Relaxed structures from a DFT study of Si2Cl6 adsorbed on bare monoclinic ZrO2(-111)

They can include metastable forms and reference structures, such as a clean host or a free molecule. Learned potentials proposed many of the starting structures, and made any amorphous part.

A slab (Cl6O72Si2Zr36), relaxed in r2SCAN+rVV10 with the first 36 atoms held:
116
Lattice="11.9703 0 0 -4.9808 11.1149 0 0 0 30" pbc="T T F"
O 8.003 3.232 5
O 2.352 6.937 5
O -3.298 10.642 5
O 10.682 0.442 5.446
O 5.032 4.147 5.446
O -0.619 7.852 5.446
O 4.436 0.532 5.537
O -1.214 4.237 5.537
O 5.106 7.942 5.537
O 8.232 0.659 5.926
Zr 9.528 2.347 5.899
O 2.582 4.364 5.926
Zr 3.877 6.052 5.899
O -3.069 8.069 5.926
Zr -1.773 9.757 5.899
O 1.8 2.027 6.142
O 8.12 5.732 6.142
O 2.47 9.437 6.142
Zr 3.832 2.599 6.155
Zr -1.819 6.304 6.155
Zr 4.501 10.009 6.155
Zr 6.307 0.128 6.431
Zr 0.589 0.353 6.428
Zr 0.657 3.833 6.431
Zr 6.909 4.058 6.428
Zr 6.976 7.538 6.431
Zr 1.258 7.763 6.428
O 5.876 2.143 6.948
O 0.226 5.848 6.948
O 6.546 9.553 6.948
O -0.562 2.257 7.149
O 5.758 5.962 7.149
O 0.108 9.667 7.149
O 8.593 3.098 7.498
O 2.943 6.803 7.498
O -2.708 10.508 7.498
O 3.771 2.961 8.138
O -1.874 6.67 8.128
O 4.448 10.378 8.14
O 6.702 0.218 8.513
O 1.046 3.909 8.515
O 7.361 7.635 8.509
O 0.252 0.316 8.731
O 6.556 4.01 8.736
O 0.911 7.717 8.745
Zr 5.54 2.071 9.043
Zr -0.092 5.773 9.054
Zr 6.207 9.483 9.053
O 4.251 0.466 9.176
O -1.395 4.169 9.194
O 4.916 7.891 9.2
Zr -0.293 2.299 9.295
Zr 6.04 6.017 9.304
Zr 0.409 9.704 9.302
Zr 8.608 3.62 9.498
Zr 2.956 7.307 9.536
Zr -2.67 10.995 9.485
O 9.738 1.734 9.604
O 4.098 5.427 9.598
O -1.543 9.128 9.629
Zr -2.859 7.532 9.745
Zr 8.454 0.128 9.768
Zr 2.802 3.871 9.765
O 1.789 1.881 10.075
O 8.083 5.605 10.061
O 2.471 9.305 10.079
O 7.302 1.991 10.302
O 1.652 5.679 10.295
O -3.995 9.406 10.298
O -1.156 6.573 10.636
O 4.547 2.917 10.659
O 5.265 10.391 10.663
O 6.068 6.566 11.32
O 0.481 10.314 11.297
O -0.235 2.789 11.363
O 8.959 3.659 11.625
O -2.375 11.07 11.635
O 3.285 7.33 11.659
O 8.148 0.077 11.878
O 2.432 3.75 11.873
O -3.184 7.487 11.851
Zr 1.571 1.773 12.213
O 0.816 7.608 12.28
Zr 7.705 2.071 12.377
Zr 7.714 5.601 12.374
Zr 2.127 9.213 12.386
Zr -3.606 9.483 12.39
Zr 2.066 5.792 12.481
Zr 4.553 3.296 12.629
O 6.589 3.872 12.585
Zr -1.125 7.034 12.596
O 0.272 0.233 12.689
Zr 5.223 10.737 12.654
Zr -1.296 3.636 12.84
O 0.113 5.238 12.923
O 6.462 8.972 12.874
Zr -0.464 10.954 12.913
O 5.821 1.538 12.977
Zr 5.081 7.263 12.963
O 4.103 5.247 13.057
O -1.687 9.064 13.208
O 3.313 1.726 13.345
O 9.607 1.763 13.276
O -2.354 5.461 13.309
O 4.038 9.21 13.277
O 6.663 6.396 13.822
O 1.009 10.012 13.81
O 0.474 2.677 13.905
Cl 2.552 7.012 14.7
Si 0.44 2.583 15.493
Cl -3.264 10.299 15.55
Cl 5.415 10.671 15.682
Cl -1.262 3.639 16.019
Si 0.211 0.392 16.275
Cl 2.065 3.403 16.391
Cl 0.274 0.339 18.302

A slab (Cl6O72Si2Zr36), relaxed in r2SCAN+rVV10 with the first 36 atoms held:
116
Lattice="11.9703 0 0 -4.9808 11.1149 0 0 0 30" pbc="T T F"
O 8.003 3.232 5
O 2.352 6.937 5
O -3.298 10.642 5
O 10.682 0.442 5.446
O 5.032 4.147 5.446
O -0.619 7.852 5.446
O 4.436 0.532 5.537
O -1.214 4.237 5.537
O 5.106 7.942 5.537
O 8.232 0.659 5.926
Zr 9.528 2.347 5.899
O 2.582 4.364 5.926
Zr 3.877 6.052 5.899
O -3.069 8.069 5.926
Zr -1.773 9.757 5.899
O 1.8 2.027 6.142
O 8.12 5.732 6.142
O 2.47 9.437 6.142
Zr 3.832 2.599 6.155
Zr -1.819 6.304 6.155
Zr 4.501 10.009 6.155
Zr 6.307 0.128 6.431
Zr 0.589 0.353 6.428
Zr 0.657 3.833 6.431
Zr 6.909 4.058 6.428
Zr 6.976 7.538 6.431
Zr 1.258 7.763 6.428
O 5.876 2.143 6.948
O 0.226 5.848 6.948
O 6.546 9.553 6.948
O -0.562 2.257 7.149
O 5.758 5.962 7.149
O 0.108 9.667 7.149
O 8.593 3.098 7.498
O 2.943 6.803 7.498
O -2.708 10.508 7.498
O 3.769 2.975 8.133
O -1.867 6.678 8.125
O 4.448 10.384 8.139
O 6.702 0.212 8.512
O 1.042 3.914 8.508
O 7.367 7.642 8.51
O 0.249 0.318 8.726
O 6.553 4.007 8.745
O 0.916 7.716 8.744
Zr -0.091 5.769 9.05
Zr 6.202 9.489 9.043
Zr 5.553 2.069 9.05
O 4.257 0.461 9.155
O -1.401 4.17 9.206
O 4.916 7.885 9.175
Zr -0.313 2.309 9.28
Zr 6.056 6.017 9.314
Zr 0.409 9.698 9.294
Zr 8.589 3.605 9.518
Zr 2.969 7.303 9.528
Zr -2.657 11.012 9.483
O 9.736 1.731 9.595
O 4.119 5.419 9.632
O -1.544 9.144 9.646
Zr -2.857 7.533 9.74
Zr 8.439 0.146 9.78
Zr 2.803 3.865 9.755
O 1.747 1.901 10.057
O 8.111 5.602 10.052
O 2.48 9.303 10.068
O 7.3 1.977 10.307
O 1.666 5.668 10.291
O -3.982 9.433 10.293
O 4.469 2.841 10.64
O -1.135 6.599 10.616
O 5.249 10.372 10.657
O 6.141 6.663 11.296
O 0.484 10.278 11.303
O -0.244 2.787 11.384
O 8.969 3.638 11.649
O 2.643 0.066 11.655
O 3.303 7.358 11.652
O -3.164 7.497 11.842
O 8.098 0.073 11.887
O 2.456 3.722 11.92
Zr 1.446 1.817 12.155
O 6.508 3.915 12.181
O 0.853 7.605 12.277
Zr 2.201 9.198 12.34
Zr 7.747 5.583 12.387
Zr -3.576 9.502 12.355
Zr 7.714 2.079 12.479
Zr 2.064 5.803 12.48
Zr 4.617 3.388 12.57
Zr -1.095 7.043 12.567
Zr 5.246 10.733 12.631
O 0.3 0.224 12.664
Zr -1.352 3.635 12.912
O 0.122 5.215 12.876
Zr 5.132 7.287 12.932
O 6.538 8.975 12.942
O 5.733 1.592 13.001
O 4.146 5.306 12.963
Zr -0.393 10.867 12.951
O 9.762 1.599 13.073
O -1.682 9.104 13.212
O -2.295 5.525 13.263
O 4.071 9.199 13.295
O 3.159 1.722 13.614
O 6.651 6.33 13.809
O 1.083 9.973 13.805
O 0.361 2.682 13.986
Cl 8.222 3.371 14.664
Cl 2.51 6.891 14.731
Si 3.027 1.902 15.235
Si 0.73 2.269 15.496
Cl 4.262 3.478 15.692
Cl 3.808 0.173 16.022
Cl -0.195 0.523 16.05
Cl 0.228 3.735 16.804

A slab (Cl6O72Si2Zr36), relaxed in r2SCAN+rVV10 with the first 36 atoms held:
116
Lattice="11.9703 0 0 -4.9808 11.1149 0 0 0 30" pbc="T T F"
O 8.003 3.232 5
O 2.352 6.937 5
O -3.298 10.642 5
O 10.682 0.442 5.446
O 5.032 4.147 5.446
O -0.619 7.852 5.446
O 4.436 0.532 5.537
O -1.214 4.237 5.537
O 5.106 7.942 5.537
O 8.232 0.659 5.926
Zr 9.528 2.347 5.899
O 2.582 4.364 5.926
Zr 3.877 6.052 5.899
O -3.069 8.069 5.926
Zr -1.773 9.757 5.899
O 1.8 2.027 6.142
O 8.12 5.732 6.142
O 2.47 9.437 6.142
Zr 3.832 2.599 6.155
Zr -1.819 6.304 6.155
Zr 4.501 10.009 6.155
Zr 6.307 0.128 6.431
Zr 0.589 0.353 6.428
Zr 0.657 3.833 6.431
Zr 6.909 4.058 6.428
Zr 6.976 7.538 6.431
Zr 1.258 7.763 6.428
O 5.876 2.143 6.948
O 0.226 5.848 6.948
O 6.546 9.553 6.948
O -0.562 2.257 7.149
O 5.758 5.962 7.149
O 0.108 9.667 7.149
O 8.593 3.098 7.498
O 2.943 6.803 7.498
O -2.708 10.508 7.498
O 3.772 2.965 8.14
O -1.874 6.664 8.13
O 4.449 10.38 8.139
O 6.7 0.224 8.514
O 1.047 3.913 8.515
O 7.363 7.63 8.507
O 0.248 0.311 8.731
O 6.556 4.01 8.739
O 0.91 7.718 8.748
Zr 5.535 2.075 9.05
Zr 6.206 9.48 9.049
Zr -0.09 5.773 9.055
O 4.252 0.464 9.176
O -1.395 4.168 9.197
O 4.915 7.892 9.19
Zr -0.293 2.298 9.282
Zr 6.041 6.017 9.307
Zr 0.406 9.708 9.312
Zr 8.607 3.615 9.502
Zr 2.956 7.314 9.531
Zr -2.666 10.991 9.483
O 9.739 1.731 9.602
O 4.101 5.434 9.601
O -1.547 9.121 9.623
Zr -2.856 7.522 9.745
Zr 8.449 0.131 9.764
Zr 2.809 3.874 9.771
O 1.786 1.882 10.058
O 8.085 5.597 10.066
O 2.469 9.314 10.07
O 7.299 1.992 10.308
O 1.657 5.685 10.294
O -3.995 9.395 10.29
O -1.149 6.572 10.644
O 4.54 2.914 10.669
O 5.259 10.378 10.666
O 6.086 6.594 11.316
O 0.462 10.286 11.315
O -0.241 2.784 11.354
O 8.959 3.643 11.632
O -2.361 11.068 11.624
O 3.275 7.362 11.656
O 8.146 0.081 11.874
O 2.419 3.749 11.878
O -3.179 7.473 11.853
Zr 1.558 1.767 12.183
O 0.812 7.601 12.316
Zr 7.692 2.065 12.388
Zr 7.71 5.596 12.383
Zr 2.13 9.22 12.378
Zr -3.605 9.475 12.367
Zr 2.064 5.802 12.471
O 0.276 0.222 12.635
O 6.581 3.866 12.589
Zr -1.129 7.019 12.608
Zr 5.228 10.741 12.644
Zr 4.54 3.303 12.659
Zr -1.284 3.616 12.833
O 0.11 5.222 12.912
O 6.474 8.984 12.915
O 5.795 1.528 12.97
O 4.117 5.276 12.965
Zr 5.08 7.276 12.96
Zr -0.473 10.937 12.96
O -1.723 9.066 13.236
O 9.604 1.754 13.299
O -2.352 5.438 13.324
O 4.047 9.229 13.295
O 3.257 1.726 13.355
O 6.649 6.384 13.822
O 1.026 9.994 13.813
O 0.464 2.643 13.924
Cl 2.605 6.954 14.708
Si 0.75 2.268 15.452
Cl 4.357 3.49 15.61
Cl 3.812 0.136 15.854
Cl -0.08 0.446 15.946
Si 2.996 2.018 16.142
Cl -0.119 3.708 16.61
Cl 2.881 2.173 18.178

A slab (Cl6O72Si2Zr36), relaxed in r2SCAN+rVV10 with the first 36 atoms held:
116
Lattice="11.9703 0 0 -4.9808 11.1149 0 0 0 30" pbc="T T F"
O 8.003 3.232 5
O 2.352 6.937 5
O -3.298 10.642 5
O 10.682 0.442 5.446
O 5.032 4.147 5.446
O -0.619 7.852 5.446
O 4.436 0.532 5.537
O -1.214 4.237 5.537
O 5.106 7.942 5.537
O 8.232 0.659 5.926
Zr 9.528 2.347 5.899
O 2.582 4.364 5.926
Zr 3.877 6.052 5.899
O -3.069 8.069 5.926
Zr -1.773 9.757 5.899
O 1.8 2.027 6.142
O 8.12 5.732 6.142
O 2.47 9.437 6.142
Zr 3.832 2.599 6.155
Zr -1.819 6.304 6.155
Zr 4.501 10.009 6.155
Zr 6.307 0.128 6.431
Zr 0.589 0.353 6.428
Zr 0.657 3.833 6.431
Zr 6.909 4.058 6.428
Zr 6.976 7.538 6.431
Zr 1.258 7.763 6.428
O 5.876 2.143 6.948
O 0.226 5.848 6.948
O 6.546 9.553 6.948
O -0.562 2.257 7.149
O 5.758 5.962 7.149
O 0.108 9.667 7.149
O 8.593 3.098 7.498
O 2.943 6.803 7.498
O -2.708 10.508 7.498
O 3.774 2.955 8.136
O -1.88 6.657 8.138
O 4.45 10.384 8.134
O 6.696 0.219 8.513
O 1.045 3.916 8.515
O 7.367 7.627 8.511
O 0.242 0.312 8.741
O 6.561 4.011 8.729
O 0.912 7.719 8.743
Zr 5.54 2.065 9.046
Zr -0.106 5.781 9.04
Zr 6.22 9.48 9.06
O 4.25 0.471 9.202
O -1.396 4.171 9.207
O 4.918 7.883 9.169
Zr -0.285 2.297 9.313
Zr 6.044 6.005 9.281
Zr 0.394 9.716 9.315
Zr 8.613 3.616 9.501
Zr 2.969 7.326 9.518
Zr -2.686 10.984 9.5
O 9.749 1.726 9.633
O 4.093 5.433 9.605
O -1.555 9.127 9.59
Zr 2.809 3.854 9.744
Zr 8.453 0.118 9.756
Zr -2.863 7.551 9.774
O 1.794 1.878 10.077
O 8.092 5.599 10.066
O 2.447 9.309 10.073
O 7.302 1.99 10.295
O 1.649 5.689 10.294
O -3.993 9.397 10.299
O 4.574 2.955 10.653
O -1.091 6.631 10.655
O 5.189 10.3 10.658
O 6.068 6.561 11.293
O 0.433 10.241 11.336
O -0.204 2.84 11.361
O 8.94 3.663 11.64
O 3.27 7.347 11.645
O -2.355 11.065 11.644
O 2.462 3.749 11.841
O 8.126 0.062 11.871
O -3.219 7.48 11.863
Zr 1.556 1.743 12.234
O 0.18 0.222 12.353
Zr 7.673 2.063 12.364
Zr 7.738 5.595 12.362
Zr 2.051 5.754 12.377
Zr 2.103 9.255 12.383
Zr -3.576 9.5 12.469
Zr 4.541 3.339 12.63
O 6.565 3.892 12.591
Zr -1.099 6.994 12.623
Zr 5.197 10.73 12.64
O 0.933 7.535 12.662
O 5.794 1.554 12.947
Zr -1.298 3.609 12.851
Zr 5.131 7.302 12.896
O 6.456 8.993 12.915
O 0.149 5.15 12.953
O -1.539 8.95 13.028
Zr -0.525 10.944 12.995
O 9.588 1.714 13.215
O 3.926 5.376 13.249
O 3.353 1.812 13.274
O -2.344 5.457 13.308
O 3.99 9.16 13.346
O 6.646 6.387 13.795
O 1.035 10.067 13.833
O 0.36 2.454 13.936
Cl -2.909 10.718 14.713
Si -0.062 2.072 15.431
Cl 10.928 0.269 15.675
Cl -1.54 3.535 15.777
Cl 2.812 3.907 16.096
Si 1.588 2.554 17.033
Cl 2.688 1.021 17.76
Cl 0.68 3.478 18.605

A slab (Cl6O72Si2Zr36), relaxed in r2SCAN+rVV10 with the first 36 atoms held:
116
Lattice="11.9703 0 0 -4.9808 11.1149 0 0 0 30" pbc="T T F"
O 8.003 3.232 5
O 2.352 6.937 5
O -3.298 10.642 5
O 10.682 0.442 5.446
O 5.032 4.147 5.446
O -0.619 7.852 5.446
O 4.436 0.532 5.537
O -1.214 4.237 5.537
O 5.106 7.942 5.537
O 8.232 0.659 5.926
Zr 9.528 2.347 5.899
O 2.582 4.364 5.926
Zr 3.877 6.052 5.899
O -3.069 8.069 5.926
Zr -1.773 9.757 5.899
O 1.8 2.027 6.142
O 8.12 5.732 6.142
O 2.47 9.437 6.142
Zr 3.832 2.599 6.155
Zr -1.819 6.304 6.155
Zr 4.501 10.009 6.155
Zr 6.307 0.128 6.431
Zr 0.589 0.353 6.428
Zr 0.657 3.833 6.431
Zr 6.909 4.058 6.428
Zr 6.976 7.538 6.431
Zr 1.258 7.763 6.428
O 5.876 2.143 6.948
O 0.226 5.848 6.948
O 6.546 9.553 6.948
O -0.562 2.257 7.149
O 5.758 5.962 7.149
O 0.108 9.667 7.149
O 8.593 3.098 7.498
O 2.943 6.803 7.498
O -2.708 10.508 7.498
O 3.771 2.952 8.138
O -1.883 6.642 8.134
O 4.445 10.366 8.136
O 6.691 0.213 8.513
O 1.043 3.912 8.518
O 7.362 7.63 8.509
O 0.247 0.31 8.741
O 6.559 4.005 8.732
O 0.91 7.714 8.736
Zr 5.539 2.07 9.047
Zr -0.1 5.775 9.05
Zr 6.209 9.477 9.051
O 4.255 0.47 9.217
O 4.915 7.885 9.195
Zr -0.284 2.293 9.322
O -1.387 4.17 9.252
Zr 6.046 5.999 9.28
Zr 0.393 9.703 9.301
Zr 8.615 3.601 9.509
Zr 2.96 7.308 9.526
Zr -2.681 10.999 9.499
O 9.735 1.717 9.595
O 4.096 5.429 9.598
O -1.569 9.139 9.578
Zr 8.445 0.117 9.755
Zr 2.805 3.856 9.756
Zr -2.857 7.543 9.753
O 1.796 1.883 10.082
O 8.102 5.584 10.06
O 2.446 9.296 10.071
O 7.3 1.981 10.297
O 1.649 5.683 10.303
O -4.002 9.404 10.306
O -1.08 6.693 10.631
O 4.568 2.95 10.658
O 5.227 10.347 10.659
O 6.087 6.555 11.28
O 0.41 10.177 11.335
O -0.255 2.7 11.382
O 8.937 3.624 11.66
O 3.222 7.335 11.668
O -2.386 11.066 11.667
O -3.211 7.468 11.834
O 8.101 0.032 11.851
O 2.457 3.743 11.853
Zr 1.522 1.769 12.264
Zr 7.682 2.036 12.376
Zr 7.734 5.565 12.359
Zr 2.038 5.734 12.438
Zr 2.101 9.218 12.385
Zr -3.605 9.477 12.403
O 0.218 0.204 12.602
Zr 4.536 3.316 12.637
O 6.569 3.859 12.62
Zr -1.134 6.993 12.611
Zr 5.185 10.716 12.637
O 0.047 5.15 12.71
O 0.908 7.515 12.741
O 5.775 1.521 12.9
Zr -1.291 3.592 12.897
Zr 5.136 7.269 12.884
O 6.451 8.97 12.895
Zr -0.502 10.94 12.964
O 4.042 5.363 13.129
O -1.659 8.996 13.14
O 9.57 1.628 13.242
O 3.322 1.78 13.335
O -2.366 5.475 13.302
O 3.99 9.152 13.337
O 6.662 6.384 13.785
O 1.027 10.057 13.825
O 0.481 2.667 13.926
Cl 1.99 4.79 15.105
Cl -2.822 10.625 15.145
Si 0.691 3.113 15.527
Cl -1.416 3.677 15.589
Si 1.729 1.187 16.421
Cl 3.6 1.616 17.116
Cl 0.789 3.671 17.667
Cl 0.588 0.262 17.832
